Relaxed structures: Re(0001) on CaTiO3(100) (orthorhombic perovskite structure)

The metal film is strained to fit the substrate, and the learned potential PET-MAD placed it. DFT then relaxed the substrate's upper half and the film's two nearest planes, with the rest of the film rigid.

The interface (16 Ca, 48 O, 48 Re and 16 Ti atoms), relaxed in r2SCAN+rVV10:
128
Lattice="0 5.3505 0 -15.2156 0 0 0 0 29.4652" pbc="T T F"
O -15.111 1.726 5.5
O -11.515 1.726 5.5
O -7.503 1.726 5.5
O -3.908 1.726 5.5
O -13.313 4.987 6.15
O -5.705 4.987 6.15
Ca -9.509 2.681 6.242
Ca -1.901 2.681 6.242
O -9.509 0.121 6.401
O -1.902 0.121 6.401
Ti -15.131 0.257 6.456
Ti -11.495 0.257 6.456
Ti -7.523 0.257 6.456
Ti -3.887 0.257 6.456
Ca -13.313 2.774 6.593
Ca -5.705 2.774 6.593
O -11.18 3.74 7.515
O -7.839 3.74 7.515
O -3.572 3.74 7.515
O -0.231 3.74 7.515
O -14.922 1.06 8.074
O -11.704 1.06 8.074
O -7.314 1.06 8.074
O -4.096 1.06 8.074
Ca -9.51 5.338 8.905
Ca -1.902 5.338 8.905
Ti -11.407 2.808 9.105
Ti -7.613 2.808 9.105
Ti -3.799 2.808 9.105
Ti -0.005 2.808 9.105
O -13.313 3.09 9.055
O -5.706 3.09 9.055
O -9.509 2.283 9.19
O -1.901 2.283 9.19
Ca -13.313 0.095 9.478
Ca -5.706 0.095 9.478
O -11.104 4.233 10.292
O -7.916 4.233 10.292
O -3.496 4.233 10.292
O -0.308 4.233 10.292
O -14.899 1.538 10.713
O -4.107 1.534 10.714
O -11.718 1.589 10.8
O -7.303 1.583 10.778
Ca -9.507 2.755 11.567
Ca -1.892 2.757 11.604
Ti -11.379 0.094 11.852
Ti -7.631 0.094 11.858
Ti -3.75 0.067 11.941
Ti -0.041 0.064 11.945
O -9.512 0.427 11.868
O -1.895 0.443 11.935
O -13.261 5.005 11.925
O -5.742 5.015 11.916
Ca -5.556 2.701 12.016
Ca -13.485 2.691 12.068
O -0.292 3.822 12.95
O -3.49 3.807 12.958
O -10.965 3.806 13.124
O -8.035 3.782 13.055
O -7.539 1.051 13.544
O -15.046 1.178 13.51
O -3.938 1.159 13.508
O -11.481 1.059 13.574
O -5.772 2.904 14.305
Ca -1.881 5.216 14.335
O -13.205 2.927 14.386
Ca -9.481 5.307 14.372
Ca -5.731 5.272 14.443
Ti -11.351 2.662 14.535
Ti -7.625 2.698 14.523
Ca -13.305 5.27 14.453
Ti -3.832 2.724 14.788
Ti -15.17 2.713 14.863
O -1.905 2.63 15.034
O -9.511 2.201 15.088
O -15.152 4.481 15.376
O -3.865 4.496 15.364
O -7.668 4.289 15.701
O -11.285 4.291 15.943
Re -1.93 2.779 17.249
Re -7.071 0.27 17.331
Re -9.548 1.719 17.26
Re -4.35 4.303 17.303
Re -12.106 0.356 17.354
Re -14.554 1.594 17.409
Re -4.713 1.62 17.433
Re -12.161 2.926 17.352
Re -7.038 3.023 17.358
Re -14.749 4.323 17.355
Re -2.023 0.243 17.545
Re -9.587 4.369 17.45
Re -11.172 1.649 19.415
Re -3.56 2.938 19.427
Re -6.109 4.332 19.449
Re -13.709 0.237 19.491
Re -8.664 0.327 19.462
Re -3.618 0.26 19.535
Re -1.031 1.622 19.513
Re -6.166 1.658 19.541
Re -13.742 2.955 19.482
Re -8.666 2.962 19.45
Re -1.032 4.25 19.48
Re -11.203 4.313 19.473
Re -12.14 0.28 21.723
Re -7.068 0.28 21.723
Re -1.996 0.28 21.723
Re -14.676 1.618 21.723
Re -9.604 1.618 21.723
Re -4.532 1.618 21.723
Re -12.14 2.955 21.723
Re -7.068 2.955 21.723
Re -1.996 2.955 21.723
Re -14.676 4.293 21.723
Re -9.604 4.293 21.723
Re -4.532 4.293 21.723
Re -13.831 0.28 23.948
Re -8.759 0.28 23.948
Re -3.687 0.28 23.948
Re -11.295 1.618 23.948
Re -6.223 1.618 23.948
Re -1.151 1.618 23.948
Re -13.831 2.955 23.948
Re -8.759 2.955 23.948
Re -3.687 2.955 23.948
Re -11.295 4.293 23.948
Re -6.223 4.293 23.948
Re -1.151 4.293 23.948

The substrate's slab alone (16 Ca, 48 O and 16 Ti atoms), relaxed in r2SCAN+rVV10:
80
Lattice="0 5.3505 0 -15.2156 0 0 0 0 29.4652" pbc="T T F"
O -15.111 1.726 5.5
O -11.515 1.726 5.5
O -7.503 1.726 5.5
O -3.908 1.726 5.5
O -13.313 4.987 6.15
O -5.705 4.987 6.15
Ca -9.509 2.681 6.242
Ca -1.901 2.681 6.242
O -9.509 0.121 6.401
O -1.902 0.121 6.401
Ti -15.131 0.257 6.456
Ti -11.495 0.257 6.456
Ti -7.523 0.257 6.456
Ti -3.887 0.257 6.456
Ca -13.313 2.774 6.593
Ca -5.705 2.774 6.593
O -11.18 3.74 7.515
O -7.839 3.74 7.515
O -3.572 3.74 7.515
O -0.231 3.74 7.515
O -14.922 1.06 8.074
O -11.704 1.06 8.074
O -7.314 1.06 8.074
O -4.096 1.06 8.074
Ca -9.51 5.338 8.905
Ca -1.902 5.338 8.905
Ti -11.407 2.808 9.105
Ti -7.613 2.808 9.105
Ti -3.799 2.808 9.105
Ti -0.005 2.808 9.105
O -13.313 3.09 9.055
O -5.706 3.09 9.055
O -9.509 2.283 9.19
O -1.901 2.283 9.19
Ca -13.313 0.095 9.478
Ca -5.706 0.095 9.478
O -11.104 4.233 10.292
O -7.916 4.233 10.292
O -3.496 4.233 10.292
O -0.308 4.233 10.292
O -14.908 1.567 10.773
O -11.72 1.567 10.773
O -7.3 1.567 10.773
O -4.112 1.567 10.773
Ca -9.51 2.765 11.549
Ca -1.902 2.765 11.549
O -13.314 4.949 11.839
O -5.706 4.949 11.839
Ti -15.209 0.129 11.94
Ti -11.418 0.129 11.941
Ti -7.601 0.129 11.94
Ti -3.811 0.129 11.941
O -9.51 0.414 11.991
O -1.902 0.414 11.991
Ca -13.314 2.659 12.144
Ca -5.706 2.659 12.144
O -11.108 3.726 12.961
O -7.913 3.726 12.96
O -3.5 3.726 12.961
O -0.305 3.726 12.96
O -14.972 1.044 13.541
O -11.656 1.044 13.541
O -7.364 1.044 13.541
O -4.048 1.044 13.541
Ca -9.51 0.078 14.455
Ca -1.902 0.078 14.455
O -13.314 2.843 14.601
O -5.706 2.843 14.601
Ti -11.322 2.913 14.572
Ti -7.698 2.913 14.572
Ti -3.715 2.913 14.572
Ti -0.09 2.913 14.572
Ca -13.314 5.28 14.804
Ca -5.706 5.28 14.804
O -9.51 2.288 14.881
O -1.902 2.288 14.881
O -11.293 4.371 15.547
O -7.727 4.371 15.546
O -3.685 4.371 15.547
O -0.12 4.371 15.546

The strained film alone (48 Re atoms), relaxed in r2SCAN+rVV10:
48
Lattice="0 5.3505 0 -15.2156 0 0 0 0 29.4652" pbc="T T F"
Re -12.077 0.217 17.823
Re -7.005 0.217 17.823
Re -1.933 0.217 17.823
Re -14.613 1.554 17.823
Re -9.541 1.554 17.823
Re -4.469 1.554 17.823
Re -12.077 2.892 17.823
Re -7.005 2.892 17.823
Re -1.933 2.892 17.823
Re -14.613 4.23 17.823
Re -9.541 4.23 17.823
Re -4.469 4.23 17.823
Re -13.727 0.218 19.897
Re -8.656 0.218 19.897
Re -3.584 0.218 19.897
Re -11.191 1.555 19.897
Re -6.12 1.555 19.897
Re -1.048 1.555 19.897
Re -13.727 2.893 19.897
Re -8.656 2.893 19.897
Re -3.584 2.893 19.897
Re -11.191 4.231 19.897
Re -6.12 4.231 19.897
Re -1.048 4.231 19.897
Re -12.086 0.219 22.158
Re -7.014 0.219 22.158
Re -1.942 0.219 22.158
Re -14.622 1.557 22.158
Re -9.55 1.557 22.158
Re -4.478 1.557 22.158
Re -12.086 2.894 22.158
Re -7.014 2.894 22.158
Re -1.942 2.894 22.158
Re -14.622 4.232 22.158
Re -9.55 4.232 22.158
Re -4.478 4.232 22.158
Re -13.777 0.219 24.383
Re -8.705 0.219 24.383
Re -3.633 0.219 24.383
Re -11.241 1.557 24.383
Re -6.169 1.557 24.383
Re -1.097 1.557 24.383
Re -13.777 2.894 24.383
Re -8.705 2.894 24.383
Re -3.633 2.894 24.383
Re -11.241 4.232 24.383
Re -6.169 4.232 24.383
Re -1.097 4.232 24.383
